Relaxed structures from a DFT study of the reaction AlMe2(OiPr) → AlMe(OiPr)* + Me* (dissociative adsorption) on bare Ir(111)

They can include metastable forms and reference structures, such as a clean host or a free molecule. Learned potentials proposed many of the starting structures, and made any amorphous part.

A slab (AlC5H13Ir64O), relaxed in r2SCAN+rVV10 with the first 32 atoms held:
84
Lattice="10.8437 0 0 -5.4218 9.3909 0 0 0 25" pbc="T T F"
Ir 0 1.565 6
Ir 2.711 1.565 6
Ir 5.422 1.565 6
Ir 8.133 1.565 6
Ir -1.355 3.913 6
Ir 1.355 3.913 6
Ir 4.066 3.913 6
Ir 6.777 3.913 6
Ir -2.711 6.261 6
Ir 0 6.261 6
Ir 2.711 6.261 6
Ir 5.422 6.261 6
Ir -4.066 8.608 6
Ir -1.355 8.608 6
Ir 1.355 8.608 6
Ir 4.066 8.608 6
Ir 1.355 0.783 8.213
Ir 4.066 0.783 8.213
Ir 6.777 0.783 8.213
Ir 9.488 0.783 8.213
Ir 0 3.13 8.213
Ir 2.711 3.13 8.213
Ir 5.422 3.13 8.213
Ir 8.133 3.13 8.213
Ir -1.356 5.478 8.213
Ir 1.355 5.478 8.213
Ir 4.066 5.478 8.213
Ir 6.777 5.478 8.213
Ir -2.711 7.826 8.213
Ir 0 7.826 8.213
Ir 2.711 7.826 8.213
Ir 5.422 7.826 8.213
Ir 0.003 0.006 10.38
Ir 2.703 0.019 10.412
Ir 5.418 0.004 10.386
Ir 8.133 0.003 10.387
Ir 4.043 2.348 10.418
Ir -1.355 2.361 10.374
Ir 1.346 2.359 10.436
Ir 6.78 2.351 10.385
Ir -2.703 4.694 10.392
Ir 0.014 4.685 10.413
Ir 2.697 4.684 10.409
Ir 5.415 4.696 10.387
Ir -1.354 7.042 10.385
Ir 1.354 7.039 10.384
Ir 4.063 7.043 10.393
Ir -4.066 7.051 10.384
Ir -0.04 1.539 12.588
Ir 2.758 1.546 12.63
Ir 5.45 1.568 12.559
Ir 8.133 1.563 12.565
Ir -1.373 3.915 12.569
Ir 4.102 3.928 12.559
Ir 6.785 3.918 12.568
Ir -2.71 6.262 12.566
Ir -0.009 6.278 12.555
Ir 2.725 6.287 12.552
Ir 5.43 6.261 12.567
Ir -4.082 8.582 12.559
Ir -1.344 8.594 12.563
Ir 1.359 8.611 12.562
Ir 4.068 8.616 12.566
Ir 1.363 3.963 12.786
Al 0.979 2.251 14.724
O 2.616 1.511 14.767
H -1.653 9.213 14.845
C 1.594 4.478 14.872
H 2.17 5.41 14.879
H 0.649 4.693 15.375
H 5.124 1.783 15.478
H 2.219 3.822 15.505
C 3.355 0.562 15.559
H -3.797 8.732 15.951
C 4.503 1.282 16.227
H -1 2.819 16.196
C -0.13 2.169 16.326
H -0.506 1.155 16.484
C -2.992 9.223 16.506
H 5.129 0.575 16.773
H 4.129 2.034 16.928
H -2.433 8.454 17.043
H 1.991 0.514 17.238
H 0.397 2.485 17.23

A slab (AlC5H13Ir64O), relaxed in r2SCAN+rVV10 with the first 32 atoms held:
84
Lattice="10.8437 0 0 -5.4218 9.3909 0 0 0 25" pbc="T T F"
Ir 0 1.565 6
Ir 2.711 1.565 6
Ir 5.422 1.565 6
Ir 8.133 1.565 6
Ir -1.355 3.913 6
Ir 1.355 3.913 6
Ir 4.066 3.913 6
Ir 6.777 3.913 6
Ir -2.711 6.261 6
Ir 0 6.261 6
Ir 2.711 6.261 6
Ir 5.422 6.261 6
Ir -4.066 8.608 6
Ir -1.355 8.608 6
Ir 1.355 8.608 6
Ir 4.066 8.608 6
Ir 1.355 0.783 8.213
Ir 4.066 0.783 8.213
Ir 6.777 0.783 8.213
Ir 9.488 0.783 8.213
Ir 0 3.13 8.213
Ir 2.711 3.13 8.213
Ir 5.422 3.13 8.213
Ir 8.133 3.13 8.213
Ir -1.356 5.478 8.213
Ir 1.355 5.478 8.213
Ir 4.066 5.478 8.213
Ir 6.777 5.478 8.213
Ir -2.711 7.826 8.213
Ir 0 7.826 8.213
Ir 2.711 7.826 8.213
Ir 5.422 7.826 8.213
Ir 0 0.018 10.413
Ir 2.708 0.006 10.386
Ir 5.42 0.001 10.385
Ir 8.135 0.008 10.393
Ir 6.778 2.35 10.382
Ir -1.343 2.353 10.415
Ir 1.346 2.36 10.439
Ir 4.057 2.352 10.382
Ir 0.011 4.681 10.423
Ir 2.697 4.693 10.399
Ir 5.419 4.695 10.39
Ir 8.126 4.702 10.365
Ir -4.064 7.044 10.386
Ir -1.351 7.034 10.391
Ir 1.35 7.034 10.392
Ir 4.063 7.042 10.388
Ir 4.094 3.91 12.549
Ir -0.003 1.524 12.633
Ir 2.746 1.543 12.56
Ir 5.425 1.563 12.562
Ir 8.104 1.56 12.564
Ir -1.384 3.932 12.583
Ir 6.786 3.913 12.561
Ir -2.71 6.257 12.564
Ir 0.003 6.281 12.575
Ir 2.718 6.281 12.556
Ir 5.429 6.258 12.567
Ir -4.046 8.589 12.558
Ir -1.348 8.604 12.565
Ir 1.356 8.61 12.566
Ir 4.063 8.591 12.567
Ir 1.395 3.929 12.787
Al -0.292 3.436 14.74
O -0.115 1.651 14.771
C 1.953 4.013 14.872
H 3.048 4.01 14.882
H 4.466 9.185 14.913
H -3.944 9.033 15.345
H 1.647 4.936 15.373
H 1.713 3.141 15.505
C 10.37 0.523 15.591
H 8.471 1.365 16.167
H -0.848 5.442 16.176
C -4.633 9.299 16.154
C -0.915 4.362 16.337
H -1.965 4.13 16.531
C 9.362 0.943 16.638
H 5.975 8.391 16.712
H 1.294 0.611 16.822
H 9.059 0.073 17.222
H -0.338 4.116 17.233
H 9.786 1.683 17.32

A slab (AlC5H13Ir64O), relaxed in r2SCAN+rVV10 with the first 32 atoms held:
84
Lattice="10.8437 0 0 -5.4218 9.3909 0 0 0 25" pbc="T T F"
Ir 0 1.565 6
Ir 2.711 1.565 6
Ir 5.422 1.565 6
Ir 8.133 1.565 6
Ir -1.355 3.913 6
Ir 1.355 3.913 6
Ir 4.066 3.913 6
Ir 6.777 3.913 6
Ir -2.711 6.261 6
Ir 0 6.261 6
Ir 2.711 6.261 6
Ir 5.422 6.261 6
Ir -4.066 8.608 6
Ir -1.355 8.608 6
Ir 1.355 8.608 6
Ir 4.066 8.608 6
Ir 1.355 0.783 8.213
Ir 4.066 0.783 8.213
Ir 6.777 0.783 8.213
Ir 9.488 0.783 8.213
Ir 0 3.13 8.213
Ir 2.711 3.13 8.213
Ir 5.422 3.13 8.213
Ir 8.133 3.13 8.213
Ir -1.356 5.478 8.213
Ir 1.355 5.478 8.213
Ir 4.066 5.478 8.213
Ir 6.777 5.478 8.213
Ir -2.711 7.826 8.213
Ir 0 7.826 8.213
Ir 2.711 7.826 8.213
Ir 5.422 7.826 8.213
Ir -0.001 0.012 10.395
Ir 2.701 0.009 10.39
Ir 5.418 0 10.383
Ir 8.136 0.007 10.382
Ir 1.333 2.346 10.421
Ir 4.052 2.348 10.39
Ir 6.78 2.347 10.386
Ir -1.343 2.353 10.447
Ir -2.702 4.688 10.41
Ir -0.007 4.681 10.416
Ir 2.713 4.697 10.365
Ir 5.415 4.691 10.388
Ir -1.354 7.037 10.389
Ir 1.352 7.041 10.384
Ir 4.061 7.047 10.389
Ir 6.773 7.045 10.388
Ir 4.048 8.585 12.548
Ir 8.098 1.542 12.558
Ir 2.729 1.551 12.576
Ir 5.415 1.56 12.564
Ir 1.386 3.927 12.583
Ir 4.063 3.915 12.562
Ir 6.751 3.909 12.559
Ir -2.725 6.276 12.559
Ir 0.009 6.286 12.564
Ir 2.707 6.252 12.561
Ir 5.414 6.257 12.564
Ir -4.051 8.591 12.553
Ir -1.353 8.609 12.563
Ir 1.351 8.606 12.563
Ir -1.393 3.935 12.654
Ir 0.001 1.512 12.789
Al 0.463 3.174 14.739
O -1.157 3.92 14.802
C -0.191 0.937 14.864
H 4.679 9.382 14.867
H 6.916 3.98 15.021
H -2.714 6.197 15.023
H 0.766 0.729 15.351
H -0.812 1.577 15.513
H 7.64 2.564 15.804
H -1.15 6.353 15.847
C 7.521 3.647 15.878
C -1.988 4.358 15.893
C -2.125 5.864 15.892
H 2.423 2.707 16.288
C 1.496 3.278 16.388
H 1.778 4.315 16.59
H 6.957 3.883 16.783
H -1.433 4.055 16.792
H -2.653 6.198 16.788
H 0.958 2.896 17.26

A slab (AlC5H13Ir64O), relaxed in r2SCAN+rVV10 with the first 32 atoms held:
84
Lattice="10.8437 0 0 -5.4218 9.3909 0 0 0 25" pbc="T T F"
Ir 0 1.565 6
Ir 2.711 1.565 6
Ir 5.422 1.565 6
Ir 8.133 1.565 6
Ir -1.356 3.913 6
Ir 1.356 3.913 6
Ir 4.066 3.913 6
Ir 6.777 3.913 6
Ir -2.711 6.261 6
Ir 0 6.261 6
Ir 2.711 6.261 6
Ir 5.422 6.261 6
Ir -4.066 8.608 6
Ir -1.356 8.608 6
Ir 1.356 8.608 6
Ir 4.066 8.608 6
Ir 1.356 0.783 8.214
Ir 4.066 0.783 8.214
Ir 6.777 0.783 8.214
Ir 9.488 0.783 8.214
Ir 0 3.13 8.214
Ir 2.711 3.13 8.214
Ir 5.422 3.13 8.214
Ir 8.133 3.13 8.214
Ir -1.356 5.478 8.214
Ir 1.356 5.478 8.214
Ir 4.066 5.478 8.214
Ir 6.777 5.478 8.214
Ir -2.711 7.826 8.214
Ir 0 7.826 8.214
Ir 2.711 7.826 8.214
Ir 5.422 7.826 8.214
Ir 0.003 0.018 10.41
Ir 2.699 0.022 10.42
Ir 5.417 0 10.386
Ir 8.136 0.004 10.385
Ir -1.341 2.342 10.414
Ir 4.046 2.345 10.411
Ir 6.779 2.347 10.386
Ir 1.341 2.35 10.436
Ir -2.705 4.69 10.393
Ir -0.011 4.689 10.374
Ir 2.707 4.689 10.381
Ir 5.415 4.692 10.385
Ir -4.07 7.049 10.387
Ir -1.357 7.04 10.385
Ir 1.353 7.041 10.387
Ir 4.065 7.046 10.393
Ir 2.751 1.535 12.63
Ir 5.44 1.562 12.563
Ir 8.114 1.565 12.556
Ir -1.365 3.927 12.569
Ir 4.082 3.94 12.559
Ir 6.777 3.913 12.567
Ir 1.358 3.96 12.588
Ir -2.712 6.252 12.568
Ir 0.001 6.262 12.564
Ir 2.705 6.255 12.566
Ir 5.425 6.254 12.567
Ir -4.061 8.571 12.56
Ir -1.344 8.583 12.56
Ir 1.354 8.604 12.562
Ir 4.05 8.583 12.553
Ir -0.04 1.534 12.79
Al 1.249 2.728 14.727
H 4.735 1.424 14.846
O 2.707 1.679 14.766
H 9.953 0.112 14.885
C -0.375 1.078 14.875
H 9.806 1.789 15.375
H 0.505 0.87 15.511
C 3.897 1.521 15.564
H -1.814 8.784 15.661
H 4.193 3.643 15.773
H -0.227 4.149 16.218
C 3.78 0.231 16.343
C 0.777 3.728 16.332
C 4.14 2.752 16.406
H 1.463 4.567 16.475
H 4.697 0.04 16.902
H 5.092 2.654 16.931
H 2.947 0.284 17.049
H 3.349 2.891 17.147
H 0.787 3.118 17.24

A slab (AlC5H13Ir64O), relaxed in r2SCAN+rVV10 with the first 32 atoms held:
84
Lattice="10.8437 0 0 -5.4218 9.3909 0 0 0 25" pbc="T T F"
Ir 0 1.565 6
Ir 2.711 1.565 6
Ir 5.422 1.565 6
Ir 8.133 1.565 6
Ir -1.355 3.913 6
Ir 1.355 3.913 6
Ir 4.066 3.913 6
Ir 6.777 3.913 6
Ir -2.711 6.261 6
Ir 0 6.261 6
Ir 2.711 6.261 6
Ir 5.422 6.261 6
Ir -4.066 8.608 6
Ir -1.355 8.608 6
Ir 1.355 8.608 6
Ir 4.066 8.608 6
Ir 1.355 0.783 8.213
Ir 4.066 0.783 8.213
Ir 6.777 0.783 8.213
Ir 9.488 0.783 8.213
Ir 0 3.13 8.213
Ir 2.711 3.13 8.213
Ir 5.422 3.13 8.213
Ir 8.133 3.13 8.213
Ir -1.356 5.478 8.213
Ir 1.355 5.478 8.213
Ir 4.066 5.478 8.213
Ir 6.777 5.478 8.213
Ir -2.711 7.826 8.213
Ir 0 7.826 8.213
Ir 2.711 7.826 8.213
Ir 5.422 7.826 8.213
Ir 0.002 0.008 10.389
Ir 2.709 0.013 10.413
Ir 5.413 0.002 10.388
Ir 8.128 0 10.388
Ir 1.359 2.346 10.404
Ir 4.049 2.343 10.407
Ir 6.77 2.35 10.388
Ir -1.348 2.365 10.417
Ir -2.695 4.689 10.418
Ir 0.009 4.697 10.422
Ir 2.708 4.696 10.378
Ir 5.413 4.693 10.389
Ir -4.063 7.046 10.391
Ir -1.361 7.041 10.385
Ir 1.357 7.04 10.38
Ir 4.057 7.04 10.395
Ir 0.002 1.537 12.563
Ir 8.121 1.548 12.562
Ir 5.434 1.56 12.56
Ir -1.389 3.892 12.634
Ir 1.391 3.902 12.601
Ir 4.068 3.924 12.564
Ir 6.755 3.913 12.561
Ir -2.726 6.277 12.564
Ir -0.004 6.3 12.615
Ir 2.719 6.268 12.569
Ir 5.422 6.259 12.569
Ir -4.082 8.595 12.565
Ir -1.342 8.597 12.564
Ir 1.356 8.606 12.565
Ir 4.065 8.605 12.567
Ir 2.716 1.561 12.696
Al 0.317 4.902 14.673
C 2.801 1.502 14.806
O -1.242 4.014 14.757
H 8.207 2.555 15.05
H 2.816 0.465 15.144
H 3.703 2.01 15.149
H 1.925 2.005 15.215
H -0.415 1.574 15.459
C 8.932 3.109 15.663
H 7.497 4.622 16.188
H 1.917 6.094 16.237
C -0.916 2.136 16.255
C 1.184 5.295 16.373
C 8.186 3.938 16.687
H 1.72 4.418 16.748
H 9.416 1.418 16.899
H -0.164 2.659 16.851
H 0.472 5.61 17.139
H -1.96 4.52 17.293
H 7.612 3.288 17.351

A slab (AlC5H13Ir64O), relaxed in r2SCAN+rVV10 with the first 32 atoms held:
84
Lattice="10.8437 0 0 -5.4218 9.3909 0 0 0 25" pbc="T T F"
Ir 0 1.565 6
Ir 2.711 1.565 6
Ir 5.422 1.565 6
Ir 8.133 1.565 6
Ir -1.355 3.913 6
Ir 1.355 3.913 6
Ir 4.066 3.913 6
Ir 6.777 3.913 6
Ir -2.711 6.261 6
Ir 0 6.261 6
Ir 2.711 6.261 6
Ir 5.422 6.261 6
Ir -4.066 8.608 6
Ir -1.355 8.608 6
Ir 1.355 8.608 6
Ir 4.066 8.608 6
Ir 1.355 0.783 8.213
Ir 4.066 0.783 8.213
Ir 6.777 0.783 8.213
Ir 9.488 0.783 8.213
Ir 0 3.13 8.213
Ir 2.711 3.13 8.213
Ir 5.422 3.13 8.213
Ir 8.133 3.13 8.213
Ir -1.356 5.478 8.213
Ir 1.355 5.478 8.213
Ir 4.066 5.478 8.213
Ir 6.777 5.478 8.213
Ir -2.711 7.826 8.213
Ir 0 7.826 8.213
Ir 2.711 7.826 8.213
Ir 5.422 7.826 8.213
Ir 0.004 0.006 10.391
Ir 2.71 0.014 10.412
Ir 5.413 0.002 10.386
Ir 1.364 2.336 10.389
Ir 4.051 2.344 10.402
Ir 6.77 2.349 10.388
Ir -1.348 2.355 10.396
Ir -2.706 4.696 10.394
Ir 0.01 4.7 10.407
Ir 2.702 4.698 10.416
Ir 5.41 4.691 10.394
Ir -4.063 7.048 10.392
Ir 1.353 7.035 10.413
Ir 4.052 7.037 10.413
Ir -1.367 7.05 10.37
Ir 2.704 9.387 10.392
Ir -0.005 1.562 12.563
Ir 5.437 1.562 12.561
Ir 8.134 1.57 12.568
Ir -1.369 3.906 12.581
Ir 1.349 3.892 12.596
Ir 4.089 3.904 12.563
Ir 6.782 3.913 12.569
Ir -2.706 6.262 12.566
Ir -0.027 6.276 12.613
Ir 2.744 6.279 12.628
Ir 5.443 6.258 12.567
Ir -4.074 8.595 12.564
Ir -1.342 8.595 12.561
Ir 1.352 8.632 12.566
Ir 4.075 8.63 12.562
Ir 2.714 1.561 12.688
Al 1.018 5.295 14.682
C 2.748 1.485 14.8
O 2.581 6.171 14.762
H 4.607 6.194 15.019
H 2.761 0.445 15.129
H 1.859 1.98 15.193
H 3.645 1.989 15.163
H 3.739 8.49 15.285
C 3.709 6.364 15.638
C 3.708 7.793 16.13
H -0.847 4.477 16.187
H 3.651 4.32 16.322
C 0.18 4.801 16.369
C 3.673 5.329 16.742
H 2.804 7.998 16.709
H 4.582 7.98 16.757
H 0.713 3.978 16.853
H 0.154 5.642 17.067
H 4.566 5.421 17.363
H 2.797 5.466 17.379

A slab (AlC5H13Ir64O), relaxed in r2SCAN+rVV10 with the first 32 atoms held:
84
Lattice="10.8437 0 0 -5.4218 9.3909 0 0 0 25" pbc="T T F"
Ir 0 1.565 6
Ir 2.711 1.565 6
Ir 5.422 1.565 6
Ir 8.133 1.565 6
Ir -1.356 3.913 6
Ir 1.356 3.913 6
Ir 4.066 3.913 6
Ir 6.777 3.913 6
Ir -2.711 6.261 6
Ir 0 6.261 6
Ir 2.711 6.261 6
Ir 5.422 6.261 6
Ir -4.066 8.608 6
Ir -1.356 8.608 6
Ir 1.356 8.608 6
Ir 4.066 8.608 6
Ir 1.356 0.783 8.214
Ir 4.066 0.783 8.214
Ir 6.777 0.783 8.214
Ir 9.488 0.783 8.214
Ir 0 3.13 8.214
Ir 2.711 3.13 8.214
Ir 5.422 3.13 8.214
Ir 8.133 3.13 8.214
Ir -1.356 5.478 8.214
Ir 1.356 5.478 8.214
Ir 4.066 5.478 8.214
Ir 6.777 5.478 8.214
Ir -2.711 7.826 8.214
Ir 0 7.826 8.214
Ir 2.711 7.826 8.214
Ir 5.422 7.826 8.214
Ir 0.001 0.015 10.395
Ir 2.705 0.017 10.405
Ir 5.414 0.003 10.388
Ir 8.131 0.005 10.387
Ir -1.346 2.347 10.38
Ir 1.36 2.345 10.405
Ir 4.05 2.345 10.407
Ir 6.771 2.351 10.389
Ir -2.709 4.699 10.382
Ir -0.001 4.684 10.424
Ir 2.703 4.695 10.383
Ir 5.416 4.692 10.397
Ir -4.065 7.047 10.39
Ir -1.349 7.036 10.414
Ir 1.34 7.032 10.416
Ir 4.061 7.042 10.389
Ir -0.012 1.552 12.569
Ir 5.434 1.566 12.56
Ir 8.132 1.569 12.568
Ir -1.403 3.892 12.61
Ir 1.386 3.911 12.611
Ir 4.066 3.923 12.566
Ir 6.776 3.912 12.569
Ir -2.74 6.259 12.561
Ir 0 6.3 12.633
Ir 2.734 6.265 12.562
Ir 5.422 6.262 12.57
Ir -4.079 8.598 12.564
Ir -1.358 8.615 12.557
Ir 1.369 8.629 12.559
Ir 4.067 8.608 12.566
Ir 2.718 1.564 12.705
Al -0.036 4.342 14.67
C 2.788 1.49 14.813
O -0.032 6.136 14.761
H -1.021 7.91 14.962
H 3.719 1.02 15.135
H 1.941 0.909 15.181
H 2.741 2.504 15.212
H 1.398 8.28 15.313
C -0.453 7.219 15.611
C 0.771 7.931 16.141
H 0.106 2.324 16.209
H -2.235 6.182 16.237
C -0.054 3.392 16.371
C -1.38 6.694 16.685
H 0.479 8.798 16.737
H 1.366 7.258 16.762
H -1.023 3.513 16.864
H 0.72 3.754 17.052
H -0.858 6.002 17.349
H -1.756 7.526 17.283
